Relaxed point defects in MgTiO3 (R3c)

Each is one defect in a periodic cell, named by the atoms that it adds and removes. Nearby atoms may have rearranged, and its site needn't be the most stable one. Unless it was free, the lattice is the bulk crystal's, which may come from another functional.

O in place of one Mg atom (Mg15O49Ti16, charge -4), loosely relaxed in r2SCAN:
80
Lattice="-5.0692 -8.7801 0 -10.1384 0 0 -5.0692 -2.9267 -9.1589" pbc="T T T"
Ti -17.85 -10.313 -8.556
Ti -10.151 -5.874 -8.563
Ti -15.21 -5.693 -8.56
Ti -12.446 -10.392 -8.343
O -6.568 -3.281 -7.981
O -11.991 -8.506 -7.841
O -14.292 -10.463 -7.696
O -17.081 -8.75 -7.726
O -14.243 -7.164 -7.745
O -9.174 -7.216 -7.703
O -6.722 -6.092 -7.718
O -11.786 -5.963 -7.722
O -9.48 -4.345 -7.723
O -11.685 -2.803 -7.716
O -9.242 -10.371 -7.582
O -14.478 -4.392 -7.577
Mg -15.195 -8.785 -6.96
Mg -7.649 -4.496 -6.883
Mg -10.22 -8.788 -6.836
Mg -12.658 -4.373 -6.837
O -11.807 -10.369 -6.534
Ti -5.264 -2.879 -6.452
Ti -7.579 -7.355 -6.273
Ti -12.696 -7.345 -6.335
Ti -10.13 -2.917 -6.266
O -11.08 -4.302 -5.451
O -15.894 -10.181 -5.417
O -13.687 -8.645 -5.446
O -8.525 -8.628 -5.372
O -11.033 -7.576 -5.421
O -16.063 -7.498 -5.427
O -13.323 -5.836 -5.423
O -8.288 -5.831 -5.442
O -6.112 -4.284 -5.429
O -13.486 -3.191 -5.404
O -8.534 -3.163 -5.385
O -10.321 -10.329 -4.973
Mg -12.593 -10.248 -4.691
Mg -10.152 -5.901 -4.592
Mg -15.193 -5.83 -4.62
Mg -2.59 -1.509 -4.583
Ti -15.204 -8.785 -3.961
Ti -7.584 -4.393 -3.979
Ti -12.703 -4.346 -4.019
Ti -10.098 -8.841 -3.912
O -11.683 -5.749 -3.181
O -9.25 -4.569 -3.166
O -11.986 -2.869 -3.155
O -9.129 -1.353 -3.166
O -11.807 -8.966 -3.145
O -6.683 -8.939 -3.092
O -14.53 -7.249 -3.128
O -9.422 -7.236 -3.136
O -6.609 -5.752 -3.138
O -4.195 -4.565 -3.142
O -6.923 -2.878 -3.145
O -3.967 -1.279 -2.924
Mg -12.652 -7.292 -2.318
Mg -10.127 -2.962 -2.328
Mg -5.035 -2.905 -2.317
Mg -7.62 -7.306 -2.216
Ti -10.137 -5.869 -1.69
Ti -5.098 -5.879 -1.651
Ti -7.606 -1.418 -1.676
Ti -2.486 -1.446 -1.589
O -11.11 -7.206 -0.853
O -8.519 -6.007 -0.88
O -10.815 -4.366 -0.876
O -5.736 -4.28 -0.879
O -8.572 -2.794 -0.861
O -10.983 -1.806 -0.91
O -5.922 -1.624 -0.865
O -13.232 -8.698 -0.848
O -8.225 -8.7 -0.77
O -6.111 -7.058 -0.776
O -13.549 -6.045 -0.836
O -3.493 -2.831 -0.805
Mg -7.653 -4.397 -0.075
Mg -10.103 -8.743 -0.004
Mg -12.632 -4.421 -0.015

O in place of one Mg atom (Mg15O49Ti16, charge +1, atomic moments summing to 0.9 μB), loosely relaxed in r2SCAN:
80
Lattice="-5.0692 -8.7801 0 -10.1384 0 0 -5.0692 -2.9267 -9.1589" pbc="T T T"
Mg -15.251 -11.699 -9.143
Mg -17.714 -7.32 -9.132
O -5.708 -3.238 -9.093
Ti -12.762 -10.07 -8.678
Ti -17.833 -10.291 -8.498
Ti -10.121 -5.857 -8.519
Ti -15.111 -5.882 -8.412
O -6.576 -2.965 -7.966
O -14.288 -10.431 -7.704
O -17.082 -8.734 -7.674
O -11.995 -8.738 -7.688
O -14.178 -7.257 -7.653
O -9.136 -7.191 -7.686
O -11.773 -6.062 -7.673
O -6.684 -6.065 -7.672
O -9.46 -4.329 -7.691
O -11.664 -2.8 -7.66
O -9.232 -10.435 -7.557
O -14.472 -4.454 -7.479
Mg -10.13 -8.783 -6.869
Mg -15.221 -8.815 -6.848
Mg -7.614 -4.482 -6.849
Mg -12.583 -4.412 -6.827
Ti -7.578 -7.359 -6.235
Ti -12.676 -7.327 -6.201
Ti -10.116 -2.931 -6.236
Ti -4.945 -2.938 -6.221
O -8.434 -3.113 -5.455
O -15.829 -10.19 -5.378
O -10.811 -10.213 -5.426
O -13.645 -8.66 -5.365
O -8.584 -8.665 -5.374
O -16.066 -7.521 -5.379
O -10.991 -7.515 -5.392
O -8.249 -5.817 -5.404
O -11.094 -4.255 -5.365
O -6.051 -4.243 -5.426
O -13.287 -5.81 -5.344
O -13.494 -3.113 -5.327
Mg -17.69 -10.22 -4.604
Mg -15.192 -5.84 -4.593
Mg -10.105 -5.845 -4.586
Mg -7.591 -1.482 -4.572
Ti -10.179 -8.73 -3.989
Ti -7.574 -4.381 -3.97
Ti -15.189 -8.766 -3.91
Ti -12.648 -4.355 -3.895
O -11.785 -8.958 -3.116
O -6.727 -8.972 -3.089
O -9.483 -7.255 -3.115
O -14.527 -7.244 -3.084
O -11.663 -5.715 -3.079
O -6.579 -5.707 -3.145
O -9.232 -4.587 -3.128
O -4.165 -4.563 -3.092
O -6.963 -2.865 -3.106
O -4.11 -1.369 -3.119
O -9.147 -1.328 -3.071
O -11.968 -2.831 -3.034
Mg -7.602 -7.276 -2.384
Mg -12.656 -7.307 -2.265
Mg -10.064 -2.955 -2.327
Mg -5.138 -2.957 -2.287
Ti -2.769 -1.413 -1.785
Ti -5.039 -5.855 -1.657
Ti -10.198 -5.804 -1.665
Ti -7.616 -1.41 -1.618
O -8.338 -8.676 -0.881
O -6.184 -7.076 -0.873
O -13.186 -8.678 -0.8
O -11.079 -7.134 -0.808
O -13.552 -6.043 -0.791
O -8.482 -5.965 -0.813
O -5.718 -4.32 -0.82
O -10.798 -4.238 -0.83
O -3.511 -2.791 -0.82
O -8.652 -2.747 -0.765
O -5.942 -1.664 -0.818
O -11.147 -1.457 -0.559
Mg -7.567 -4.312 -0.015

O in place of one Mg atom (Mg15O49Ti16, charge -1, atomic moments summing to 0.9 μB), loosely relaxed in r2SCAN:
80
Lattice="-5.0692 -8.7801 0 -10.1384 0 0 -5.0692 -2.9267 -9.1589" pbc="T T T"
Mg -15.21 -11.688 -9.153
Mg -17.717 -7.326 -9.143
Ti -12.674 -10.151 -8.688
Ti -10.124 -5.863 -8.55
Ti -17.844 -10.297 -8.539
Ti -15.179 -5.744 -8.504
O -6.055 -2.695 -8.422
O -14.361 -10.407 -7.73
O -17.096 -8.734 -7.688
O -11.987 -8.737 -7.716
O -14.194 -7.181 -7.695
O -9.146 -7.192 -7.687
O -11.772 -6.05 -7.69
O -6.708 -6.044 -7.676
O -9.465 -4.336 -7.693
O -11.696 -2.807 -7.682
O -9.234 -10.396 -7.533
O -14.496 -4.403 -7.498
O -6.95 -2.801 -7.404
Mg -15.207 -8.772 -6.919
Mg -10.148 -8.763 -6.836
Mg -7.684 -4.557 -6.77
Mg -12.596 -4.413 -6.849
Ti -10.123 -2.887 -6.271
Ti -7.577 -7.382 -6.247
Ti -12.692 -7.317 -6.248
Ti -4.949 -2.962 -6.196
O -15.858 -10.176 -5.394
O -10.793 -10.212 -5.391
O -13.65 -8.673 -5.412
O -8.579 -8.672 -5.377
O -16.064 -7.517 -5.405
O -11.019 -7.517 -5.413
O -8.273 -5.855 -5.383
O -13.306 -5.801 -5.376
O -11.107 -4.259 -5.404
O -6.046 -4.264 -5.391
O -8.491 -3.128 -5.394
O -13.494 -3.103 -5.344
Mg -10.13 -5.863 -4.587
Mg -15.196 -5.849 -4.598
Mg -7.588 -1.473 -4.578
Mg -17.707 -10.227 -4.541
Ti -15.18 -8.774 -3.932
Ti -10.138 -8.793 -3.942
Ti -12.636 -4.388 -3.927
Ti -7.593 -4.364 -3.94
O -6.596 -5.709 -3.183
O -11.795 -8.96 -3.121
O -6.7 -8.965 -3.106
O -9.47 -7.265 -3.123
O -14.514 -7.239 -3.133
O -11.671 -5.745 -3.112
O -9.25 -4.578 -3.112
O -4.167 -4.544 -3.129
O -11.976 -2.863 -3.104
O -6.928 -2.859 -3.106
O -9.137 -1.342 -3.105
O -4.071 -1.338 -3.113
Mg -7.602 -7.294 -2.382
Mg -12.668 -7.31 -2.276
Mg -10.113 -2.938 -2.268
Mg -5.061 -2.9 -2.28
Ti -10.171 -5.846 -1.656
Ti -5.06 -5.82 -1.684
Ti -2.487 -1.465 -1.63
Ti -7.613 -1.415 -1.627
O -6.19 -6.968 -0.981
O -13.233 -8.69 -0.808
O -8.255 -8.7 -0.821
O -11.11 -7.185 -0.83
O -13.55 -6.043 -0.8
O -8.506 -6.003 -0.805
O -10.804 -4.357 -0.821
O -5.731 -4.275 -0.836
O -8.598 -2.779 -0.796
O -3.511 -2.806 -0.819
O -11.059 -1.778 -0.8
O -5.934 -1.628 -0.822
Mg -7.6 -4.347 -0.007

O in place of one Mg atom (Mg15O49Ti16, charge -3, atomic moments summing to 0.9 μB), relaxed in r2SCAN:
80
Lattice="-5.0692 -8.7801 0 -10.1384 0 0 -5.0692 -2.9267 -9.1589" pbc="T T T"
Ti -17.851 -10.302 -8.552
Ti -10.143 -5.863 -8.56
Ti -15.197 -5.732 -8.562
Ti -12.511 -10.338 -8.454
O -6.628 -3.286 -8.028
O -11.964 -8.576 -7.773
O -14.308 -10.455 -7.722
O -17.082 -8.746 -7.719
O -14.219 -7.173 -7.729
O -9.151 -7.194 -7.704
O -6.703 -6.083 -7.709
O -11.784 -5.986 -7.716
O -9.487 -4.336 -7.711
O -11.697 -2.8 -7.708
O -9.267 -10.368 -7.606
O -14.477 -4.388 -7.582
Mg -15.188 -8.785 -6.952
Mg -7.661 -4.494 -6.857
Mg -10.148 -8.751 -6.814
Mg -12.651 -4.376 -6.838
O -11.896 -10.685 -6.658
Ti -5.157 -2.926 -6.443
Ti -12.677 -7.331 -6.3
Ti -7.555 -7.349 -6.265
Ti -10.141 -2.913 -6.267
O -15.881 -10.172 -5.421
O -13.639 -8.677 -5.442
O -8.514 -8.618 -5.374
O -16.036 -7.502 -5.426
O -11.018 -7.512 -5.414
O -13.327 -5.821 -5.411
O -8.272 -5.828 -5.426
O -11.116 -4.28 -5.435
O -6.095 -4.274 -5.434
O -8.565 -3.186 -5.359
O -13.553 -3.148 -5.416
O -10.477 -10.168 -5.129
Mg -7.511 -1.501 -4.685
Mg -10.138 -5.865 -4.582
Mg -15.193 -5.831 -4.609
Mg -2.572 -1.493 -4.591
Ti -15.186 -8.789 -3.956
Ti -12.696 -4.364 -3.992
Ti -7.58 -4.392 -3.967
Ti -10.116 -8.809 -3.905
O -11.687 -5.726 -3.159
O -11.989 -2.864 -3.157
O -6.909 -2.872 -3.154
O -9.122 -1.357 -3.151
O -11.8 -8.952 -3.122
O -6.682 -8.951 -3.106
O -14.523 -7.253 -3.125
O -9.428 -7.218 -3.127
O -6.6 -5.751 -3.138
O -9.24 -4.574 -3.134
O -4.194 -4.566 -3.134
O -4.004 -1.305 -3.006
Mg -12.65 -7.286 -2.303
Mg -7.607 -7.309 -2.259
Mg -10.125 -2.956 -2.318
Mg -5.043 -2.911 -2.307
Ti -10.112 -5.867 -1.662
Ti -7.611 -1.416 -1.666
Ti -5.09 -5.878 -1.65
Ti -2.487 -1.453 -1.62
O -10.798 -4.361 -0.855
O -5.733 -4.295 -0.863
O -11.008 -1.797 -0.884
O -5.923 -1.634 -0.858
O -13.226 -8.697 -0.837
O -8.248 -8.693 -0.821
O -11.106 -7.193 -0.849
O -6.12 -7.074 -0.799
O -13.547 -6.041 -0.833
O -8.494 -6.028 -0.825
O -8.57 -2.799 -0.846
O -3.499 -2.819 -0.819
Mg -10.123 -8.75 -0.012
Mg -12.634 -4.41 -0.011
Mg -7.621 -4.396 -0.03

O in place of one Mg atom (Mg15O49Ti16, charge +3, atomic moments summing to 0.8 μB), loosely relaxed in r2SCAN:
80
Lattice="-5.0692 -8.7801 0 -10.1384 0 0 -5.0692 -2.9267 -9.1589" pbc="T T T"
Mg -7.631 -7.32 -9.157
O -5.698 -3.25 -9.087
Mg -10.17 -2.923 -9.122
Ti -12.762 -10.073 -8.67
Ti -15.195 -6.062 -8.537
Ti -10.115 -5.864 -8.502
Ti -17.795 -10.223 -8.445
O -6.552 -2.959 -7.963
O -14.286 -10.434 -7.687
O -17.063 -8.704 -7.655
O -12.009 -8.727 -7.678
O -14.206 -7.267 -7.67
O -9.124 -7.188 -7.671
O -11.777 -6.065 -7.677
O -6.678 -6.069 -7.68
O -9.471 -4.326 -7.682
O -11.669 -2.78 -7.66
O -9.224 -10.443 -7.557
O -14.447 -4.458 -7.502
Mg -10.139 -8.766 -6.88
Mg -7.605 -4.47 -6.872
Mg -15.206 -8.827 -6.809
Mg -12.532 -4.403 -6.817
Ti -7.586 -7.35 -6.204
Ti -12.661 -7.321 -6.2
Ti -10.096 -2.922 -6.225
Ti -4.951 -2.872 -6.179
O -6.003 -4.254 -5.483
O -15.814 -10.19 -5.355
O -10.821 -10.181 -5.41
O -8.59 -8.655 -5.364
O -13.649 -8.634 -5.358
O -16.074 -7.523 -5.359
O -10.997 -7.508 -5.378
O -13.311 -5.777 -5.395
O -8.242 -5.791 -5.389
O -11.087 -4.239 -5.354
O -8.411 -3.116 -5.448
O -13.495 -3.094 -5.321
Mg -17.683 -10.212 -4.597
Mg -12.678 -10.241 -4.603
Mg -15.183 -5.841 -4.587
Mg -10.118 -5.837 -4.602
Ti -10.182 -8.727 -3.973
Ti -7.596 -4.41 -3.983
Ti -15.203 -8.754 -3.901
Ti -12.652 -4.342 -3.899
O -6.584 -5.693 -3.15
O -11.792 -8.965 -3.119
O -6.729 -8.975 -3.074
O -14.539 -7.243 -3.069
O -9.49 -7.236 -3.093
O -11.658 -5.709 -3.077
O -9.227 -4.59 -3.113
O -4.156 -4.581 -3.091
O -6.942 -2.858 -3.106
O -4.117 -1.361 -3.113
O -11.988 -2.824 -3.028
O -9.14 -1.322 -3.05
Mg -7.593 -7.273 -2.373
Mg -10.095 -2.956 -2.378
Mg -12.673 -7.295 -2.308
Mg -5.093 -2.983 -2.299
Ti -2.78 -1.396 -1.778
Ti -10.193 -5.866 -1.695
Ti -7.559 -1.575 -1.743
Ti -5.046 -5.856 -1.643
O -8.336 -8.666 -0.867
O -6.191 -7.059 -0.86
O -13.115 -8.693 -0.809
O -11.13 -7.181 -0.81
O -13.559 -6.067 -0.772
O -8.519 -5.966 -0.799
O -5.707 -4.303 -0.818
O -10.818 -4.243 -0.833
O -3.528 -2.776 -0.814
O -8.659 -2.747 -0.777
O -5.97 -1.65 -0.825
O -11.145 -1.44 -0.541
Mg -7.544 -4.331 -0.007

O in place of one Ti atom (Mg16O49Ti15, charge +2, atomic moments summing to 1.6 μB), loosely relaxed in r2SCAN:
80
Lattice="-5.0692 -8.7801 0 -10.1384 0 0 -5.0692 -2.9267 -9.1589" pbc="T T T"
Mg -12.647 -7.33 -9.115
Mg -7.656 -7.304 -9.133
Mg -10.106 -2.966 -9.128
Mg -5.094 -2.933 -9.118
Ti -17.566 -10.208 -8.558
Ti -15.256 -6.028 -8.594
Ti -12.669 -10.278 -8.499
Ti -10.129 -5.849 -8.499
O -9.264 -10.196 -7.971
O -14.322 -4.428 -7.98
O -6.671 -2.829 -7.807
O -17.026 -8.681 -7.673
O -12.018 -8.709 -7.665
O -14.229 -7.242 -7.672
O -11.769 -6.08 -7.663
O -14.354 -10.46 -7.649
O -9.111 -7.156 -7.645
O -6.685 -5.993 -7.637
O -9.495 -4.326 -7.642
O -11.723 -2.8 -7.616
Mg -10.129 -8.749 -6.877
Mg -12.621 -4.462 -6.878
Mg -7.58 -4.324 -6.908
Mg -15.193 -8.805 -6.815
Ti -12.675 -7.369 -6.23
Ti -7.575 -7.305 -6.196
Ti -10.113 -2.917 -6.204
O -4.914 -3.123 -5.778
O -5.646 -4.206 -5.465
O -15.876 -10.199 -5.362
O -10.949 -9.873 -5.384
O -13.676 -8.659 -5.355
O -8.575 -8.634 -5.391
O -16.07 -7.507 -5.362
O -11.02 -7.511 -5.368
O -13.32 -5.794 -5.396
O -8.159 -5.713 -5.358
O -11.173 -4.244 -5.369
O -13.724 -3.164 -5.409
O -8.426 -3.141 -5.372
Mg -10.12 -5.851 -4.611
Mg -7.613 -10.197 -4.547
Mg -15.124 -5.946 -4.503
Mg -7.647 -1.467 -4.522
Ti -15.218 -8.801 -3.898
Ti -10.153 -8.754 -3.881
Ti -12.641 -4.484 -3.879
Ti -7.705 -4.374 -3.86
O -12.062 -2.877 -3.151
O -4.12 -1.369 -3.154
O -6.743 -8.978 -3.098
O -14.549 -7.28 -3.061
O -9.456 -7.188 -3.108
O -11.683 -5.784 -3.066
O -6.597 -5.698 -3.124
O -4.17 -4.61 -3.073
O -9.316 -4.536 -3.065
O -6.916 -2.871 -3.123
O -9.15 -1.355 -3.079
O -11.792 -8.965 -3.032
Mg -12.704 -7.347 -2.265
Mg -7.599 -7.321 -2.293
Mg -10.206 -2.881 -2.295
Mg -5.068 -2.945 -2.264
Ti -10.103 -5.886 -1.648
Ti -5.129 -5.86 -1.635
Ti -2.556 -1.451 -1.634
Ti -7.589 -1.427 -1.618
O -8.316 -8.704 -0.855
O -13.323 -8.717 -0.81
O -11.109 -7.219 -0.79
O -6.098 -7.191 -0.84
O -13.57 -6.064 -0.752
O -8.492 -6.005 -0.828
O -10.848 -4.34 -0.818
O -5.732 -4.337 -0.793
O -8.608 -2.812 -0.775
O -3.542 -2.799 -0.801
O -11.055 -1.667 -0.84
O -5.955 -1.66 -0.782

O in place of one Ti atom (Mg16O49Ti15, charge +4, atomic moments summing to 1.6 μB), loosely relaxed in r2SCAN:
80
Lattice="-5.0692 -8.7801 0 -10.1384 0 0 -5.0692 -2.9267 -9.1589" pbc="T T T"
Mg -7.65 -7.321 -9.096
Mg -12.637 -7.223 -9.128
Mg -10.137 -2.973 -9.053
Ti -17.597 -10.212 -8.574
Ti -12.818 -9.982 -8.558
Ti -15.25 -6.007 -8.561
Ti -10.147 -5.858 -8.484
O -7.157 -3.066 -8.402
O -9.333 -10.277 -7.967
O -14.397 -4.355 -7.949
O -14.37 -10.37 -7.656
O -14.196 -7.227 -7.663
O -17.068 -8.699 -7.649
O -11.962 -8.712 -7.604
O -9.116 -7.156 -7.624
O -11.779 -6.068 -7.628
O -6.686 -6.011 -7.616
O -9.564 -4.323 -7.624
O -11.707 -2.776 -7.642
Mg -10.091 -8.756 -6.863
Mg -12.67 -4.404 -6.872
Mg -7.723 -4.424 -6.91
Mg -15.22 -8.754 -6.782
Ti -12.66 -7.327 -6.169
Ti -7.596 -7.324 -6.183
Ti -10.159 -2.895 -6.183
O -5.32 -2.962 -5.857
O -5.892 -1.783 -5.555
O -6.019 -4.087 -5.478
O -8.642 -8.693 -5.373
O -13.325 -5.785 -5.363
O -8.206 -5.758 -5.351
O -11.127 -4.253 -5.351
O -13.226 -3.125 -5.372
O -8.47 -3.118 -5.403
O -15.852 -10.159 -5.329
O -13.66 -8.64 -5.347
O -10.993 -7.614 -5.326
O -16.101 -7.493 -5.343
Mg -10.124 -5.864 -4.612
Mg -7.571 -10.185 -4.544
Mg -15.167 -5.869 -4.547
Mg -7.697 -1.466 -4.508
Ti -15.211 -8.766 -3.879
Ti -12.651 -4.442 -3.912
Ti -7.676 -4.348 -3.89
Ti -10.051 -8.699 -3.835
O -11.74 -9.005 -3.122
O -14.553 -7.228 -3.072
O -11.627 -5.795 -3.079
O -6.564 -5.641 -3.146
O -9.275 -4.581 -3.056
O -4.163 -4.534 -3.117
O -11.951 -2.901 -3.054
O -6.95 -2.853 -3.088
O -9.137 -1.31 -3.061
O -4.048 -1.34 -3.068
O -6.73 -8.965 -3.035
O -9.379 -7.246 -3.013
Mg -7.481 -7.236 -2.352
Mg -12.689 -7.36 -2.325
Mg -10.071 -2.904 -2.286
Mg -5.077 -2.914 -2.258
Ti -10.187 -5.85 -1.663
Ti -2.438 -1.674 -1.724
Ti -5.075 -5.82 -1.633
Ti -7.552 -1.422 -1.626
O -10.978 -1.729 -0.859
O -13.295 -8.691 -0.847
O -11.079 -7.229 -0.789
O -6.089 -7.131 -0.838
O -13.543 -6.05 -0.769
O -8.467 -6.006 -0.809
O -10.823 -4.36 -0.775
O -5.723 -4.308 -0.783
O -8.588 -2.768 -0.755
O -3.513 -2.828 -0.787
O -5.919 -1.641 -0.784
O -8.052 -8.876 -0.44
Mg -15.22 -8.782 -0.129

O in place of one Ti atom (Mg16O49Ti15, charge -2), loosely relaxed in r2SCAN:
80
Lattice="-5.0692 -8.7801 0 -10.1384 0 0 -5.0692 -2.9267 -9.1589" pbc="T T T"
Mg -7.606 -7.315 -9.153
Mg -12.658 -7.328 -9.142
Mg -5.063 -2.93 -8.943
Ti -17.727 -10.214 -8.553
Ti -12.683 -10.255 -8.504
Ti -15.208 -5.87 -8.525
Ti -10.14 -5.852 -8.5
O -9.19 -10.314 -7.844
O -14.489 -4.438 -7.809
O -6.742 -2.81 -7.783
O -14.373 -10.417 -7.689
O -17.052 -8.691 -7.704
O -11.986 -8.705 -7.664
O -14.204 -7.233 -7.687
O -9.168 -7.217 -7.702
O -11.795 -6.016 -7.669
O -6.755 -6.045 -7.699
O -9.461 -4.333 -7.679
O -11.679 -2.815 -7.709
Mg -10.097 -8.874 -6.877
Mg -15.221 -8.774 -6.861
Mg -12.791 -4.303 -6.865
Mg -7.526 -4.348 -6.842
Ti -10.15 -2.914 -6.256
Ti -12.672 -7.313 -6.247
Ti -7.613 -7.28 -6.233
O -15.872 -10.169 -5.392
O -10.638 -10.187 -5.356
O -13.635 -8.672 -5.395
O -8.564 -8.637 -5.384
O -11.025 -7.56 -5.387
O -16.084 -7.52 -5.389
O -8.419 -5.852 -5.42
O -13.355 -5.765 -5.413
O -11.231 -4.21 -5.404
O -8.524 -3.096 -5.407
O -13.56 -2.911 -5.388
O -6.306 -4.568 -5.297
O -4.932 -2.784 -5.3
Mg -15.207 -5.869 -4.57
Mg -10.2 -5.827 -4.58
Mg -7.569 -1.511 -4.575
Mg -7.563 -10.155 -4.528
Ti -7.53 -4.456 -3.977
Ti -15.182 -8.778 -3.94
Ti -10.1 -8.748 -3.905
Ti -12.68 -4.386 -3.919
O -11.779 -8.978 -3.13
O -6.696 -8.952 -3.091
O -14.517 -7.254 -3.123
O -9.445 -7.234 -3.102
O -11.723 -5.75 -3.146
O -9.329 -4.608 -3.132
O -4.206 -4.556 -3.137
O -12.005 -2.853 -3.092
O -6.932 -2.868 -3.123
O -9.142 -1.355 -3.124
O -4.057 -1.316 -3.082
O -6.613 -5.778 -3.008
Mg -12.659 -7.333 -2.285
Mg -10.126 -2.945 -2.306
Mg -5.073 -2.918 -2.313
Mg -7.598 -7.331 -2.246
Ti -10.103 -5.818 -1.679
Ti -5.081 -5.872 -1.629
Ti -7.614 -1.492 -1.65
Ti -2.519 -1.463 -1.617
O -11.107 -7.199 -0.879
O -13.512 -6.006 -0.893
O -8.579 -2.865 -0.868
O -13.338 -8.742 -0.849
O -8.305 -8.705 -0.847
O -6.04 -7.204 -0.79
O -8.479 -6.022 -0.821
O -10.826 -4.326 -0.847
O -5.726 -4.327 -0.808
O -3.521 -2.803 -0.817
O -5.944 -1.66 -0.825
O -11.008 -1.642 -0.821
Mg -10.158 -8.774 -0.006

O in place of one Ti atom (Mg16O49Ti15, charge -4), loosely relaxed in r2SCAN:
80
Lattice="-5.0692 -8.7801 0 -10.1384 0 0 -5.0692 -2.9267 -9.1589" pbc="T T T"
Mg -5.06 -2.943 -8.948
Ti -17.715 -10.251 -8.553
Ti -12.682 -10.268 -8.531
Ti -15.204 -5.863 -8.537
Ti -10.134 -5.85 -8.522
O -9.177 -10.342 -7.821
O -14.472 -4.448 -7.795
O -6.722 -2.815 -7.8
O -14.356 -10.423 -7.697
O -17.038 -8.713 -7.716
O -11.991 -8.682 -7.728
O -14.214 -7.243 -7.71
O -9.162 -7.228 -7.721
O -6.751 -6.054 -7.688
O -11.798 -6.009 -7.707
O -9.424 -4.343 -7.707
O -11.659 -2.848 -7.715
Mg -10.119 -8.858 -6.959
Mg -15.207 -8.794 -6.866
Mg -12.767 -4.339 -6.835
Mg -7.479 -4.337 -6.822
Ti -12.662 -7.323 -6.256
Ti -7.62 -7.311 -6.255
Ti -10.154 -2.972 -6.238
O -11.145 -9.948 -5.588
O -8.609 -8.689 -5.459
O -15.879 -10.194 -5.393
O -13.675 -8.663 -5.41
O -16.098 -7.516 -5.403
O -11.018 -7.449 -5.421
O -8.343 -5.868 -5.412
O -13.352 -5.833 -5.419
O -11.02 -4.35 -5.429
O -8.508 -3.12 -5.406
O -6.232 -4.456 -5.275
O -13.232 -3.203 -5.292
O -5.156 -1.871 -4.694
Mg -15.188 -5.84 -4.587
Mg -2.58 -1.472 -4.56
Mg -10.137 -5.888 -4.529
Mg -7.711 -1.511 -4.54
Ti -10.207 -8.865 -4.052
Ti -15.223 -8.775 -3.95
Ti -7.501 -4.444 -3.988
Ti -12.685 -4.301 -3.983
O -11.832 -8.997 -3.11
O -6.698 -8.938 -3.109
O -14.514 -7.261 -3.135
O -9.46 -7.309 -3.131
O -11.665 -5.777 -3.134
O -9.285 -4.621 -3.119
O -4.208 -4.569 -3.105
O -6.996 -2.883 -3.059
O -9.181 -1.357 -3.113
O -6.607 -5.798 -3.036
O -11.959 -2.86 -3.016
O -3.941 -1.268 -2.931
Mg -5.065 -2.885 -2.373
Mg -12.652 -7.314 -2.309
Mg -7.641 -7.347 -2.274
Mg -10.111 -2.971 -2.279
Ti -10.139 -5.867 -1.742
Ti -5.071 -5.859 -1.658
Ti -7.608 -1.483 -1.646
Ti -2.534 -1.48 -1.619
O -11.118 -7.231 -0.863
O -13.513 -6.023 -0.879
O -8.484 -6.048 -0.855
O -8.573 -2.861 -0.857
O -13.35 -8.742 -0.836
O -8.27 -8.697 -0.808
O -6.017 -7.203 -0.807
O -10.807 -4.356 -0.839
O -5.734 -4.326 -0.824
O -3.516 -2.828 -0.791
O -5.933 -1.654 -0.831
O -10.977 -1.648 -0.802
Mg -10.128 -8.776 -0.008
Mg -12.656 -4.407 -0.007
Mg -7.609 -4.422 -0.013

O in place of one Ti atom (Mg16O49Ti15, charge +3, atomic moments summing to 0.8 μB), loosely relaxed in r2SCAN:
80
Lattice="-5.0692 -8.7801 0 -10.1384 0 0 -5.0692 -2.9267 -9.1589" pbc="T T T"
Mg -7.637 -7.333 -9.107
Mg -12.628 -7.229 -9.137
Mg -10.187 -2.943 -9.043
Ti -12.811 -9.975 -8.563
Ti -15.251 -6.007 -8.564
Ti -17.789 -10.224 -8.492
Ti -10.145 -5.863 -8.49
O -7.161 -3.064 -8.396
O -14.386 -4.399 -7.956
O -9.292 -10.373 -7.839
O -14.361 -10.357 -7.661
O -14.195 -7.237 -7.672
O -17.097 -8.683 -7.635
O -11.951 -8.713 -7.606
O -9.129 -7.159 -7.629
O -11.782 -6.063 -7.635
O -6.689 -6.008 -7.623
O -9.56 -4.325 -7.638
O -11.689 -2.772 -7.638
Mg -10.063 -8.823 -6.893
Mg -12.675 -4.386 -6.885
Mg -7.732 -4.425 -6.908
Mg -15.238 -8.755 -6.8
Ti -12.651 -7.331 -6.178
Ti -7.602 -7.341 -6.197
Ti -10.182 -2.892 -6.206
O -5.316 -2.967 -5.82
O -6.027 -4.1 -5.473
O -5.893 -1.791 -5.515
O -8.643 -8.69 -5.359
O -13.659 -8.64 -5.354
O -13.322 -5.787 -5.37
O -8.213 -5.757 -5.366
O -11.124 -4.256 -5.352
O -13.21 -3.133 -5.36
O -8.477 -3.114 -5.421
O -15.855 -10.155 -5.331
O -10.987 -7.619 -5.334
O -16.102 -7.489 -5.349
Mg -10.117 -5.863 -4.609
Mg -7.573 -10.186 -4.545
Mg -15.168 -5.867 -4.549
Mg -7.708 -1.471 -4.513
Ti -15.21 -8.762 -3.884
Ti -12.648 -4.447 -3.911
Ti -7.677 -4.352 -3.899
Ti -10.051 -8.694 -3.837
O -6.565 -5.641 -3.16
O -11.749 -8.992 -3.124
O -14.545 -7.225 -3.084
O -11.613 -5.796 -3.099
O -9.269 -4.578 -3.07
O -4.173 -4.519 -3.146
O -6.953 -2.847 -3.094
O -9.141 -1.312 -3.067
O -4.049 -1.34 -3.069
O -6.731 -8.958 -3.04
O -9.368 -7.248 -3.016
O -11.947 -2.897 -3.049
Mg -12.677 -7.334 -2.291
Mg -7.467 -7.223 -2.341
Mg -10.067 -2.915 -2.278
Mg -5.081 -2.911 -2.26
Ti -2.428 -1.664 -1.72
Ti -10.205 -5.875 -1.647
Ti -5.027 -5.823 -1.624
Ti -7.556 -1.411 -1.632
O -13.502 -6.006 -0.851
O -10.97 -1.712 -0.853
O -13.305 -8.687 -0.84
O -11.079 -7.219 -0.803
O -6.067 -7.124 -0.831
O -8.454 -6.007 -0.816
O -10.818 -4.35 -0.785
O -5.716 -4.299 -0.794
O -8.575 -2.777 -0.771
O -3.503 -2.821 -0.789
O -5.924 -1.631 -0.795
O -8.055 -8.869 -0.437
Mg -5.07 -8.755 -0.035
